Relaxed surfaces of Fe3Co4Si (I4/mmm)

Miller indices refer to the conventional cell with roughly a = 3.9 Å, c = 11.1 Å. A slab's termination, or an adsorbate's site, needn't be the most stable one. Unless it was free, the lattice is the bulk crystal's, which may come from another functional.

A (114) slab (24 Co, 18 Fe and 6 Si atoms, net moment 81.4 μB), relaxed in PBEsol:
48
Lattice="5.5196 0 0 2.7598 7.9117 0 0 0 24.0799" pbc="T T F"
Fe 5.52 4.028 7.021
Si 2.76 0.072 7.094
Fe 5.52 0.096 7.077
Fe 2.76 4.056 7.06
Co 1.405 2.054 7.206
Co 4.114 2.054 7.206
Co 4.14 6.028 7.221
Co 6.899 6.028 7.221
Co 1.366 0.083 9.09
Co 4.154 0.083 9.09
Fe 2.76 2.052 9.089
Fe 5.52 2.089 9.066
Co 4.141 4.067 9.058
Co 6.898 4.067 9.058
Si 2.76 6.036 9.068
Fe 5.52 6.036 9.062
Fe 2.76 4.067 11.028
Si 5.52 4.071 11.027
Co 4.138 6.02 11.024
Co 6.901 6.02 11.024
Fe 2.76 0.118 11.075
Fe 5.52 0.102 11.06
Co 1.377 2.115 11.088
Co 4.143 2.115 11.088
Co 4.137 4.082 12.991
Co 6.903 4.082 12.991
Fe 2.76 6.094 13.019
Fe 5.52 6.078 13.005
Co 1.378 0.177 13.056
Co 4.142 0.177 13.056
Si 2.76 2.125 13.052
Fe 5.52 2.13 13.052
Fe 2.76 0.16 15.018
Si 5.52 0.16 15.012
Co 1.382 2.129 15.021
Co 4.138 2.129 15.021
Fe 2.76 4.107 15.013
Fe 5.52 4.144 14.991
Co 4.126 6.113 14.99
Co 6.914 6.113 14.99
Co 1.38 0.169 16.859
Co 4.139 0.169 16.859
Co 4.165 4.143 16.874
Co 6.874 4.143 16.874
Fe 5.52 2.14 17.02
Fe 2.76 6.1 17.002
Si 5.52 6.125 16.986
Fe 2.76 2.169 17.059

A (100) slab (24 Co, 18 Fe and 6 Si atoms, net moment 82.3 μB), relaxed in PBEsol:
48
Lattice="3.903 0 0 0 11.3365 0 0 0 23.8974" pbc="T T F"
Si 1.951 0 7.03
Fe 1.951 2.812 7.018
Fe 1.951 5.668 7.005
Fe 1.951 8.525 7.018
Co 0 1.364 7.154
Co 0 4.254 7.179
Co 0 7.082 7.179
Co 0 9.972 7.154
Fe 0 0 9.028
Co 1.951 1.404 9.029
Fe 0 2.835 9.004
Co 1.951 4.261 8.994
Si 0 5.668 9.016
Co 1.951 7.075 8.994
Fe 0 8.501 9.004
Co 1.951 9.932 9.029
Fe 1.951 5.668 10.944
Si 1.951 0 10.963
Co 0 1.387 10.992
Fe 1.951 2.826 10.972
Co 0 4.282 10.973
Co 0 7.055 10.973
Fe 1.951 8.511 10.972
Co 0 9.95 10.992
Co 1.951 1.387 12.924
Fe 0 2.843 12.926
Co 1.951 4.282 12.906
Si 0 5.668 12.934
Co 1.951 7.055 12.906
Fe 0 8.494 12.926
Co 1.951 9.95 12.924
Fe 0 0 12.953
Si 1.951 0 14.882
Co 0 1.407 14.904
Fe 1.951 2.833 14.893
Co 0 4.264 14.869
Fe 1.951 5.668 14.869
Co 0 7.073 14.869
Fe 1.951 8.503 14.893
Co 0 9.93 14.904
Co 1.951 1.414 16.719
Co 1.951 4.304 16.743
Co 1.951 7.033 16.743
Co 1.951 9.922 16.719
Fe 0 0 16.892
Fe 0 2.857 16.879
Si 0 5.668 16.867
Fe 0 8.48 16.879

A (217) slab (36 Co, 27 Fe and 9 Si atoms, net moment 122.3 μB), relaxed in PBEsol with the first 28 atoms held:
72
Lattice="8.3793 0 0 -0.909 8.6798 0 0 0 24.7137" pbc="T T F"
Fe 5.851 5.878 10.344
Co 3.555 6.515 10.521
Fe 1.198 7.145 10.632
Co 7.238 7.778 10.761
Si 4.942 8.415 10.938
Co 3.555 0.372 11.114
Fe 1.215 1.005 11.243
Co 7.238 1.635 11.355
Fe 4.942 2.273 11.531
Co 2.646 2.91 11.708
Fe 0.289 3.54 11.819
Co 6.329 4.173 11.948
Si 4.033 4.81 12.125
Co 1.737 5.447 12.301
Fe -0.603 6.079 12.431
Co 5.42 6.71 12.542
Fe 3.124 7.347 12.718
Co 0.828 7.984 12.895
Fe 6.851 8.615 13.006
Co 5.42 0.568 13.135
Si 3.124 1.205 13.312
Co 0.828 1.842 13.489
Fe 6.867 2.474 13.618
Co 4.511 3.105 13.729
Fe 2.215 3.742 13.906
Co -0.081 4.379 14.082
Fe 5.942 5.01 14.193
Co 3.602 5.642 14.323
Fe 5.731 0.689 7.173
Co 3.398 1.333 7.419
Si 1.082 1.995 7.501
Co 7.17 2.559 7.728
Fe 4.861 3.196 7.684
Co 2.541 3.802 7.954
Fe 0.233 4.454 7.954
Fe 3.959 5.711 8.203
Co 6.289 5.032 8.258
Co 1.626 6.327 8.512
Si -0.694 6.92 8.546
Co 5.377 7.592 8.789
Fe 3.064 8.178 8.783
Co 1.611 0.141 8.991
Fe 7.743 0.725 8.984
Co 5.376 1.44 9.333
Fe 3.009 2.063 9.488
Co 0.667 2.737 9.657
Si 6.754 3.35 9.789
Co 4.445 3.991 9.915
Fe 2.128 4.632 10.054
Co -0.213 5.233 10.205
Si 1.299 6.271 14.485
Co 7.383 6.894 14.633
Fe 5.061 7.547 14.775
Co 2.711 8.165 14.926
Fe 1.312 0.133 15.063
Co 7.377 0.785 15.205
Fe 4.998 1.41 15.379
Co 2.665 2.047 15.562
Si 0.366 2.748 15.844
Co 6.427 3.31 15.841
Fe 4.098 3.981 16.026
Co 1.777 4.611 16.008
Fe 7.817 5.201 16.334
Co 5.517 5.868 16.326
Fe 3.193 6.457 16.59
Co 0.873 7.095 16.577
Si 6.956 7.686 16.87
Co 4.654 8.36 16.888
Fe 3.227 0.246 17.147
Co 0.887 0.853 17.116
Fe 6.992 1.522 17.37
Co 4.659 2.176 17.431

A (217) slab (36 Co, 27 Fe and 9 Si atoms, net moment 122.5 μB), relaxed in PBEsol with the first 28 atoms held:
72
Lattice="8.3793 0 0 -0.909 8.6798 0 0 0 24.6481" pbc="T T F"
Co -0.232 5.241 10.278
Fe 5.851 5.878 10.455
Co 3.555 6.515 10.632
Fe 1.198 7.145 10.743
Co 7.238 7.778 10.872
Si 4.942 8.415 11.049
Co 3.555 0.372 11.225
Fe 1.215 1.005 11.355
Co 7.238 1.635 11.466
Fe 4.942 2.273 11.642
Co 2.646 2.91 11.819
Fe 0.289 3.54 11.93
Co 6.329 4.173 12.059
Si 4.033 4.81 12.236
Co 1.737 5.447 12.412
Fe -0.603 6.079 12.542
Co 5.42 6.71 12.653
Fe 3.124 7.347 12.829
Co 0.828 7.984 13.006
Fe 6.851 8.615 13.117
Co 5.42 0.568 13.246
Si 3.124 1.205 13.423
Co 0.828 1.842 13.6
Fe 6.867 2.474 13.729
Co 4.511 3.105 13.84
Fe 2.215 3.742 14.017
Co -0.081 4.379 14.193
Fe 5.942 5.01 14.304
Co 8.157 0.11 7.264
Fe 5.752 0.647 7.257
Co 3.414 1.313 7.521
Si 1.11 2.006 7.554
Co 7.18 2.509 7.788
Fe 4.873 3.174 7.78
Fe 0.236 4.431 8.045
Co 2.552 3.797 8.057
Fe 3.974 5.701 8.314
Co 6.289 5.013 8.358
Co 1.64 6.31 8.613
Si -0.672 6.896 8.591
Co 5.403 7.593 8.849
Fe 3.067 8.172 8.891
Co 1.623 0.132 9.1
Fe 7.695 0.812 9.294
Co 5.353 1.445 9.438
Fe 2.999 2.06 9.59
Co 0.678 2.748 9.75
Si 6.756 3.346 9.879
Co 4.446 3.987 10.02
Fe 2.129 4.637 10.166
Co 3.618 5.632 14.452
Si 1.306 6.278 14.596
Co 7.388 6.888 14.742
Fe 5.06 7.555 14.87
Co 2.715 8.177 15.042
Fe 1.299 0.128 15.167
Co 7.367 0.787 15.315
Fe 4.991 1.457 15.614
Co 2.665 2.029 15.639
Si 0.37 2.757 15.949
Co 6.443 3.305 15.901
Co 1.779 4.617 16.111
Fe 4.108 3.931 16.159
Fe 7.824 5.202 16.443
Co 5.516 5.853 16.42
Fe 3.189 6.445 16.695
Co 0.886 7.124 16.693
Si 6.954 7.662 16.979
Co 4.663 8.322 16.962
Fe 3.253 0.28 17.243
Co 0.842 0.859 17.203
Fe 6.935 1.52 17.445

A (215) slab (32 Co, 24 Fe and 8 Si atoms, net moment 109 μB), relaxed in PBEsol with the first 24 atoms held:
64
Lattice="8.3793 0 0 -3.8344 7.4505 0 0 0 25.0553" pbc="T T F"
Fe 3.834 2.772 10.528
Co 6.13 3.416 10.677
Fe 0.108 4.023 10.881
Co 2.447 4.641 11.07
Si 4.743 5.285 11.219
Co -1.34 5.929 11.369
Fe 1 6.546 11.557
Co 3.356 7.153 11.761
Fe 1.107 0.347 11.911
Co 3.403 0.991 12.06
Fe 5.76 1.598 12.264
Co -0.28 2.215 12.453
Si 2.016 2.859 12.602
Co 4.312 3.503 12.752
Fe -1.727 4.12 12.941
Co 0.629 4.728 13.144
Fe 2.925 5.372 13.294
Co 5.221 6.015 13.443
Fe -0.801 6.623 13.647
Co 1.538 7.24 13.836
Si 7.669 0.433 13.985
Co 1.586 1.077 14.135
Fe 3.925 1.695 14.324
Co 6.282 2.302 14.528
Si 0.103 5.226 7.269
Co 2.382 5.776 7.416
Fe 4.775 6.429 7.446
Fe 4.84 0.211 7.755
Co -1.292 7.03 7.805
Co 7.156 0.789 8.054
Fe 1.077 1.429 8.087
Co 3.386 2.026 8.409
Si 5.681 2.646 8.431
Co -0.383 3.296 8.644
Fe 1.909 3.891 8.671
Co 4.273 4.551 8.969
Fe -1.822 5.101 8.96
Co 0.544 5.854 9.403
Fe 2.891 6.433 9.504
Co -3.168 7.066 9.674
Si 2.965 0.27 9.882
Co 5.263 0.879 10.024
Fe 7.577 1.524 10.195
Co 1.529 2.143 10.367
Fe 0.179 2.932 14.683
Co 2.479 3.584 14.821
Fe 4.819 4.197 15.001
Co -1.246 4.821 15.162
Si 1.05 5.457 15.328
Co 3.371 6.102 15.517
Fe -2.67 6.74 15.715
Co -0.32 7.351 15.931
Fe 5.829 0.606 16.211
Co -0.251 1.161 16.227
Fe 2.109 1.809 16.447
Co 4.406 2.457 16.493
Si 6.708 3.035 16.784
Co 0.628 3.662 16.795
Fe 2.933 4.283 17.096
Co 5.237 4.917 17.143
Fe -0.823 5.46 17.38
Co 1.496 6.115 17.397
Fe 3.781 6.751 17.735
Co -2.199 7.383 17.79

A (215) slab (32 Co, 24 Fe and 8 Si atoms, net moment 108.8 μB), relaxed in PBEsol with the first 24 atoms held:
64
Lattice="8.3793 0 0 -3.8344 7.4505 0 0 0 25.0159" pbc="T T F"
Co 3.356 7.153 10.528
Fe 1.107 0.347 10.677
Co 3.403 0.991 10.827
Fe 5.76 1.598 11.031
Co -0.28 2.215 11.219
Si 2.016 2.859 11.369
Co 4.312 3.503 11.518
Fe -1.727 4.12 11.707
Co 0.629 4.728 11.911
Fe 2.925 5.372 12.06
Co 5.221 6.015 12.21
Fe -0.801 6.623 12.414
Co 1.538 7.24 12.602
Si 7.669 0.433 12.752
Co 1.586 1.077 12.901
Fe 3.925 1.695 13.09
Co 6.282 2.302 13.294
Fe 0.198 2.946 13.443
Co 2.494 3.59 13.593
Fe 4.851 4.197 13.797
Co -1.189 4.814 13.985
Si 1.107 5.458 14.135
Co 3.403 6.102 14.284
Fe -2.636 6.72 14.473
Co 3.573 2.1 7.241
Si 5.784 2.754 7.343
Co -0.335 3.338 7.553
Fe 2.041 3.963 7.58
Co 4.339 4.56 7.906
Fe -1.733 5.203 7.896
Co 0.589 5.804 8.194
Fe 2.895 6.435 8.227
Si 2.95 0.202 8.514
Co -3.177 7.028 8.556
Co 5.279 0.853 8.781
Fe 7.569 1.453 8.824
Co 1.558 2.108 9.086
Fe 3.871 2.752 9.31
Co 6.217 3.417 9.525
Fe 0.178 4 9.648
Co 2.478 4.658 9.827
Si 4.794 5.283 10.012
Co -1.291 5.907 10.162
Fe 1.016 6.561 10.338
Co -0.301 7.332 14.629
Fe 5.818 0.521 14.824
Co -0.258 1.14 14.983
Fe 2.086 1.783 15.134
Co 4.398 2.416 15.321
Si 6.708 3.035 15.465
Co 0.65 3.681 15.661
Fe 3.007 4.352 15.985
Co 5.318 4.912 16.052
Fe -0.75 5.638 16.335
Co 1.538 6.195 16.309
Co 1.652 0.025 16.623
Fe 3.887 6.795 16.621
Si 3.959 0.592 16.905
Co 6.241 1.273 16.932
Fe 0.178 1.848 17.232
Co 2.492 2.455 17.255
Fe 4.78 3.063 17.528
Co -1.208 3.707 17.525
Fe 1.089 4.328 17.843

A (213) slab (28 Co, 21 Fe and 7 Si atoms, net moment 96.2 μB), relaxed in PBEsol with the first 22 atoms held:
56
Lattice="6.3044 0 0 1.2081 8.6433 0 0 0 25.0554" pbc="T T F"
Co 5.732 8.011 10.426
Si 3.888 6.506 10.641
Co 2.045 5.001 10.855
Fe 6.448 3.505 11.042
Co 4.524 2.011 11.219
Fe 2.68 0.507 11.433
Co 2.045 7.645 11.647
Fe 6.425 6.152 11.824
Co 4.524 4.655 12.011
Si 2.68 3.15 12.225
Co 0.837 1.646 12.439
Fe 5.239 0.149 12.627
Co 4.524 7.299 12.803
Fe 2.68 5.794 13.017
Co 0.837 4.289 13.232
Fe 5.217 2.796 13.408
Co 3.315 1.299 13.596
Si 2.68 8.438 13.81
Co 7.141 6.933 14.024
Fe 5.239 5.436 14.211
Co 3.315 3.943 14.388
Fe 1.472 2.438 14.602
Fe 2.615 7.63 7.16
Co 7.033 6.107 7.452
Si 5.187 4.647 7.591
Co 3.341 3.155 7.83
Fe 1.466 1.589 7.893
Co 5.875 0.079 8.171
Fe 5.127 7.262 8.166
Co 3.268 5.762 8.475
Fe 1.343 4.171 8.552
Co 5.811 2.7 8.842
Si 3.936 1.191 8.918
Co 3.275 8.371 9.274
Fe 1.383 6.868 9.474
Co 5.77 5.406 9.695
Fe 3.919 3.88 9.851
Co 2.061 2.359 10.055
Fe 0.13 0.879 10.264
Co 5.921 0.926 14.778
Fe 5.216 8.068 15.021
Co 3.311 6.583 15.181
Si 1.435 5.059 15.365
Co 5.877 3.561 15.576
Fe 3.975 2.073 15.747
Co 2.098 0.561 15.971
Fe 1.444 7.77 16.339
Co 5.871 6.194 16.413
Co 2.056 3.218 16.722
Fe 3.993 4.714 16.664
Si 0.269 1.676 16.981
Co 4.637 0.26 17.065
Fe 3.939 7.285 17.327
Co 2.035 5.78 17.369
Fe 6.454 4.26 17.72
Co 4.611 2.738 17.762

A (312) slab (36 Co, 27 Fe and 9 Si atoms, net moment 123.5 μB), relaxed in PBEsol:
72
Lattice="6.3044 0 0 1.4719 11.3568 0 0 0 24.999" pbc="T T F"
Fe 1.351 3.362 7.175
Co 0.74 1.035 7.558
Co 4.581 6.715 7.565
Fe 3.908 4.424 7.676
Si 1.544 10.115 7.787
Co 3.19 2.13 8.093
Co 7.153 7.842 8.079
Fe 6.458 5.473 8.21
Fe 4.028 11.109 8.248
Co 5.733 3.161 8.557
Co 3.347 8.801 8.613
Fe 5.043 0.81 8.714
Si 2.616 6.523 8.767
Co 2.043 4.26 9.196
Co 5.921 9.925 9.197
Fe 1.343 1.965 9.52
Fe 5.262 7.618 9.478
Co 4.542 5.311 9.775
Co 2.14 11.017 9.849
Si 3.9 3.006 10.093
Fe 1.492 8.701 10.082
Co 3.23 0.703 10.386
Co 0.837 6.391 10.391
Fe 6.412 4.076 10.675
Fe 4.035 9.761 10.666
Co 5.709 1.741 10.955
Co 3.328 7.451 10.982
Fe 2.69 5.183 11.291
Si 6.554 10.831 11.263
Co 2.052 2.906 11.626
Co 5.926 8.554 11.61
Fe 1.341 0.596 11.927
Fe 5.247 6.258 11.899
Co 4.537 3.947 12.197
Co 2.124 9.633 12.204
Fe 3.888 1.654 12.5
Si 1.472 7.333 12.5
Co 0.82 5.033 12.795
Co 4.711 10.719 12.803
Fe 6.436 2.713 13.072
Fe 4.001 8.407 13.1
Co 5.725 0.403 13.373
Co 3.323 6.112 13.389
Si 2.694 3.835 13.736
Fe 6.558 9.483 13.708
Co 2.067 1.568 14.045
Co 5.92 7.214 14.017
Fe 5.213 4.905 14.333
Fe 2.836 10.59 14.324
Co 4.547 2.606 14.613
Co 2.107 8.275 14.608
Si 3.876 0.303 14.906
Fe 1.452 5.964 14.917
Co 0.804 3.649 15.15
Co 4.706 9.355 15.224
Fe 6.433 1.344 15.479
Fe 3.986 7.048 15.521
Co 3.328 4.741 15.803
Co 7.205 10.405 15.803
Si 6.632 8.143 16.232
Fe 2.733 2.499 16.285
Co 2.043 0.148 16.442
Co 5.902 5.865 16.386
Fe 5.22 3.557 16.751
Fe 2.79 9.193 16.789
Co 4.586 1.179 16.906
Co 2.095 6.824 16.92
Si 1.4 4.551 17.212
Fe 5.34 10.242 17.323
Co 0.732 2.274 17.441
Co 4.667 7.95 17.434
Fe 1.593 11.303 17.824

A (104) slab (36 Co, 27 Fe and 9 Si atoms, net moment 122.8 μB), relaxed in PBEsol:
72
Lattice="3.903 0 0 0 19.2937 0 0 0 23.3755" pbc="T T F"
Fe 0 19.268 7.149
Fe 0 4.811 7.199
Fe 0 14.395 7.161
Co 0 2.387 7.256
Co 0 7.253 7.345
Si 0 9.581 7.271
Co 0 11.938 7.272
Co 0 16.836 7.298
Si 1.951 17.762 8.091
Co 1.951 0.831 8.198
Fe 1.951 3.292 8.162
Fe 1.951 8.141 8.156
Fe 1.951 12.924 8.169
Co 1.951 15.314 8.245
Co 1.951 5.702 8.276
Co 1.951 10.474 8.27
Fe 0 1.698 9.388
Co 0 4.119 9.437
Fe 0 11.32 9.415
Co 0 13.753 9.422
Fe 0 16.134 9.398
Co 0 18.551 9.368
Si 0 6.505 9.454
Co 0 8.892 9.494
Fe 1.951 0.093 10.495
Fe 1.951 4.935 10.542
Co 1.951 7.342 10.533
Si 1.951 14.579 10.525
Co 1.951 16.971 10.484
Co 1.951 2.536 10.552
Fe 1.951 9.761 10.571
Co 1.951 12.189 10.561
Fe 0 17.818 11.65
Co 0 0.932 11.687
Si 0 3.331 11.688
Co 0 5.729 11.688
Fe 0 8.137 11.726
Co 0 10.585 11.72
Fe 0 12.977 11.688
Co 0 15.37 11.655
Fe 1.951 1.726 12.833
Co 1.951 4.125 12.824
Co 1.951 13.766 12.815
Fe 1.951 16.194 12.804
Co 1.951 18.612 12.843
Fe 1.951 6.568 12.88
Co 1.951 8.984 12.891
Si 1.951 11.376 12.851
Si 0 0.156 13.921
Co 0 2.542 13.938
Co 0 17.062 13.881
Fe 0 4.964 13.987
Co 0 7.403 14.008
Fe 0 9.82 13.977
Co 0 12.202 13.954
Fe 0 14.635 13.961
Co 1.951 0.959 15.1
Co 1.951 10.641 15.13
Co 1.951 15.481 15.105
Fe 1.951 3.369 15.213
Co 1.951 5.83 15.177
Fe 1.951 13.03 15.207
Fe 1.951 17.813 15.22
Si 1.951 8.193 15.284
Co 0 18.702 16.03
Co 0 4.274 16.12
Co 0 9.119 16.078
Co 0 14.017 16.104
Si 0 16.373 16.104
Fe 0 1.85 16.177
Fe 0 6.687 16.226
Fe 0 11.56 16.214

A (112) slab (20 Co, 15 Fe and 5 Si atoms, net moment 68.9 μB), relaxed in PBEsol with the first 16 atoms held:
40
Lattice="5.5196 0 0 0 6.3044 0 0 0 25.9486" pbc="T T F"
Si 0 2.68 10.797
Fe 2.76 2.68 10.797
Co 1.38 0.837 11.435
Co 4.14 0.837 11.435
Fe 0 5.217 12.033
Fe 2.76 5.239 12.044
Co 1.38 3.315 12.642
Co 4.14 3.315 12.642
Fe 0 1.472 13.279
Si 2.76 1.472 13.279
Co 1.38 5.933 13.916
Co 4.14 5.933 13.916
Fe 0 4.031 14.525
Fe 2.76 4.009 14.514
Co 1.38 2.107 15.123
Co 4.14 2.107 15.123
Fe 0 1.333 7.119
Fe 2.76 1.465 7.151
Co 1.408 5.873 7.786
Co 4.112 5.873 7.786
Fe 0 3.942 8.168
Si 2.76 3.951 8.239
Co 1.373 2.079 8.944
Co 4.146 2.079 8.944
Fe 0 0.147 9.563
Fe 2.76 0.132 9.595
Co 1.364 4.506 10.144
Co 4.156 4.506 10.144
Fe 2.76 0.244 15.8
Si 0 0.257 15.798
Co 1.368 4.678 16.378
Co 4.152 4.678 16.378
Fe 2.76 2.758 16.998
Fe 0 2.737 17.064
Co 1.376 0.85 17.579
Co 4.144 0.85 17.579
Fe 0 5.279 18.294
Si 2.76 5.358 18.262
Co 1.436 3.47 18.706
Co 4.084 3.47 18.706

A (116) slab (28 Co, 21 Fe and 7 Si atoms, net moment 96 μB), relaxed in PBEsol with the first 20 atoms held:
56
Lattice="5.5196 0 0 0 10.0339 0 0 0 24.6954" pbc="T T F"
Co 1.38 7.397 10.546
Co 4.14 7.397 10.546
Fe 0 9.351 10.957
Fe 2.76 9.365 10.978
Co 1.38 1.285 11.389
Co 4.14 1.285 11.389
Si 0 3.202 11.747
Fe 2.76 3.202 11.747
Co 1.38 5.119 12.105
Co 4.14 5.119 12.105
Fe 0 7.087 12.537
Fe 2.76 7.073 12.516
Co 1.38 9.041 12.948
Co 4.14 9.041 12.948
Fe 0 0.925 13.306
Si 2.76 0.925 13.306
Co 1.38 2.842 13.664
Co 4.14 2.842 13.664
Fe 0 4.796 14.075
Fe 2.76 4.81 14.096
Fe 0 0.013 7.149
Si 2.76 0.095 7.21
Co 1.362 1.929 7.585
Co 4.157 1.929 7.585
Fe 0 3.926 7.786
Fe 2.76 3.908 7.825
Co 1.401 5.817 8.364
Co 4.118 5.817 8.364
Fe 2.76 7.803 8.427
Si 0 7.699 8.598
Co 1.349 9.644 9.037
Co 4.171 9.644 9.037
Fe 0 1.612 9.434
Fe 2.76 1.574 9.427
Co 1.38 3.551 9.794
Co 4.139 3.551 9.794
Fe 0 5.474 10.178
Si 2.76 5.493 10.194
Co 1.369 6.737 14.481
Co 4.151 6.737 14.481
Si 0 8.662 14.862
Fe 2.76 8.663 14.867
Co 1.38 0.557 15.226
Co 4.14 0.557 15.226
Fe 2.76 2.516 15.65
Fe 0 2.553 15.664
Co 1.402 4.479 15.976
Co 4.118 4.479 15.976
Si 2.76 6.389 16.447
Fe 0 6.352 16.465
Co 1.376 8.306 16.678
Co 4.144 8.306 16.678
Fe 0 0.188 17.19
Fe 2.76 0.179 17.228
Co 1.38 2.083 17.434
Co 4.139 2.083 17.434

A (118) slab (36 Co, 27 Fe and 9 Si atoms, net moment 124.2 μB), relaxed in PBEsol:
72
Lattice="5.5196 0 0 2.7598 12.4094 0 0 0 25.5539" pbc="T T F"
Co 1.377 1.939 7.27
Co 4.143 1.939 7.27
Fe 2.76 3.794 7.728
Fe 5.52 3.815 7.693
Fe 5.52 9.898 7.838
Si 2.76 9.979 7.896
Co 4.163 11.764 8.439
Co 6.877 11.764 8.439
Co 1.399 5.647 8.466
Co 4.121 5.647 8.466
Fe 2.76 7.605 8.796
Fe 2.76 1.276 8.966
Fe 5.52 1.284 8.985
Si 5.52 7.469 8.971
Co 1.374 3.197 9.633
Co 4.145 3.197 9.633
Co 4.168 9.345 9.69
Co 6.871 9.345 9.69
Si 2.76 5.076 10.229
Fe 5.52 5.076 10.224
Fe 2.76 11.231 10.272
Fe 5.52 11.263 10.293
Co 4.107 6.938 10.842
Co 6.932 6.938 10.842
Co 1.38 0.731 10.919
Co 4.139 0.731 10.919
Fe 2.76 2.6 11.483
Si 5.52 2.601 11.492
Fe 2.76 8.789 11.576
Fe 5.52 8.757 11.564
Co 1.382 4.462 12.081
Co 4.137 4.462 12.081
Co 4.143 10.675 12.203
Co 6.896 10.675 12.203
Si 2.76 0.134 12.777
Fe 5.52 0.134 12.777
Fe 2.76 6.334 12.787
Fe 5.52 6.344 12.767
Co 1.383 2.003 13.351
Co 4.136 2.003 13.351
Co 4.142 8.215 13.473
Co 6.897 8.215 13.473
Fe 2.76 3.921 13.99
Fe 5.52 3.888 13.977
Si 2.76 10.076 14.062
Fe 5.52 10.078 14.071
Co 4.14 11.947 14.635
Co 6.899 11.947 14.635
Co 1.347 5.739 14.712
Co 4.172 5.739 14.712
Fe 2.76 1.415 15.261
Fe 5.52 1.446 15.282
Fe 2.76 7.601 15.33
Si 5.52 7.601 15.325
Co 1.409 3.333 15.864
Co 4.111 3.333 15.864
Co 4.134 9.48 15.92
Co 6.905 9.48 15.92
Si 2.76 5.208 16.583
Fe 2.76 11.393 16.569
Fe 5.52 11.401 16.588
Fe 5.52 5.073 16.758
Co 1.403 0.913 17.115
Co 4.117 0.913 17.115
Co 4.158 7.031 17.088
Co 6.881 7.031 17.088
Si 5.52 2.699 17.657
Fe 2.76 2.78 17.716
Fe 5.52 8.883 17.826
Fe 2.76 8.863 17.861
Co 4.137 10.738 18.283
Co 6.902 10.738 18.283

A (101) slab (12 Co, 9 Fe and 3 Si atoms, net moment 40.7 μB), relaxed in PBEsol with the first 10 atoms held:
24
Lattice="3.903 0 0 -1.9515 5.9948 0 0 0 24.7414" pbc="T T F"
Fe 0 1.421 10.291
Co 1.951 2.786 10.76
Si 0 4.089 11.209
Co 1.951 5.392 11.658
Fe 1.951 0.762 12.128
Co 0 2.15 12.606
Fe 1.951 3.454 13.054
Co 0 4.757 13.503
Fe 0 0.151 13.981
Co 1.951 1.515 14.451
Co 1.951 4.19 7.244
Si 0 5.456 7.58
Co 0 0.702 8.077
Fe 1.951 2.031 8.355
Co 0 3.385 8.892
Fe 1.951 4.722 9.371
Co 1.951 0.065 9.867
Si 0 2.808 14.861
Co 1.951 4.129 15.337
Fe 0 5.536 15.943
Co 0 0.855 16.222
Fe 1.951 2.125 16.799
Co 0 3.475 17.004
Fe 1.951 4.764 17.561

A (312) slab (36 Co, 27 Fe and 9 Si atoms, net moment 123.6 μB), relaxed in PBEsol with the first 28 atoms held:
72
Lattice="6.3044 0 0 1.4719 11.3568 0 0 0 25.2897" pbc="T T F"
Fe 6.425 4.075 10.688
Fe 4.031 9.763 10.693
Co 5.732 1.768 10.984
Co 3.315 7.447 10.984
Fe 2.68 5.164 11.294
Si 6.568 10.843 11.294
Co 2.045 2.882 11.603
Co 5.933 8.56 11.603
Fe 1.329 0.565 11.894
Fe 5.239 6.253 11.899
Co 4.524 3.937 12.19
Co 2.107 9.615 12.19
Fe 3.888 1.654 12.5
Si 1.472 7.333 12.5
Co 0.837 5.051 12.809
Co 4.725 10.729 12.809
Fe 6.448 2.744 13.105
Fe 4.009 8.412 13.1
Co 5.732 0.427 13.396
Co 3.315 6.105 13.396
Si 2.68 3.823 13.705
Fe 6.568 9.501 13.705
Co 2.045 1.541 14.015
Co 5.933 7.219 14.015
Fe 5.217 4.903 14.306
Fe 2.823 10.591 14.311
Co 4.524 2.596 14.602
Co 2.107 8.274 14.602
Fe 1.335 3.348 7.19
Co 0.733 1.021 7.551
Fe 3.899 4.372 7.71
Si 1.529 10.107 7.79
Co 3.208 2.141 8.096
Co 7.207 7.822 8.121
Fe 6.485 5.479 8.246
Fe 4.028 11.114 8.251
Co 5.729 3.164 8.56
Fe 5.046 0.799 8.73
Co 3.345 8.85 8.671
Si 2.714 6.565 8.83
Co 2.051 4.284 9.19
Co 5.909 9.906 9.209
Fe 5.206 7.554 9.336
Fe 1.345 1.966 9.504
Co 4.551 5.299 9.77
Co 2.132 11.016 9.842
Si 3.905 2.998 10.104
Fe 1.471 8.702 10.094
Co 3.239 0.7 10.389
Co 7.127 6.398 10.388
Si 3.869 0.306 14.925
Fe 1.464 5.973 14.946
Co 0.806 3.659 15.163
Co 4.704 9.379 15.214
Fe 6.422 1.355 15.505
Fe 3.99 7.06 15.56
Co 3.331 4.747 15.781
Co 7.213 10.405 15.803
Si 6.563 8.074 16.084
Fe 2.721 2.509 16.274
Co 2.004 0.18 16.424
Co 5.883 5.828 16.374
Fe 5.208 3.558 16.745
Fe 2.855 9.228 16.81
Co 4.58 1.209 16.918
Co 2.074 6.877 16.963
Si 1.42 4.578 17.21
Fe 5.326 10.316 17.363
Co 0.736 2.311 17.458
Co 4.725 8.034 17.479
Fe 1.551 11.277 17.882
Co 7.183 9.02 18.004
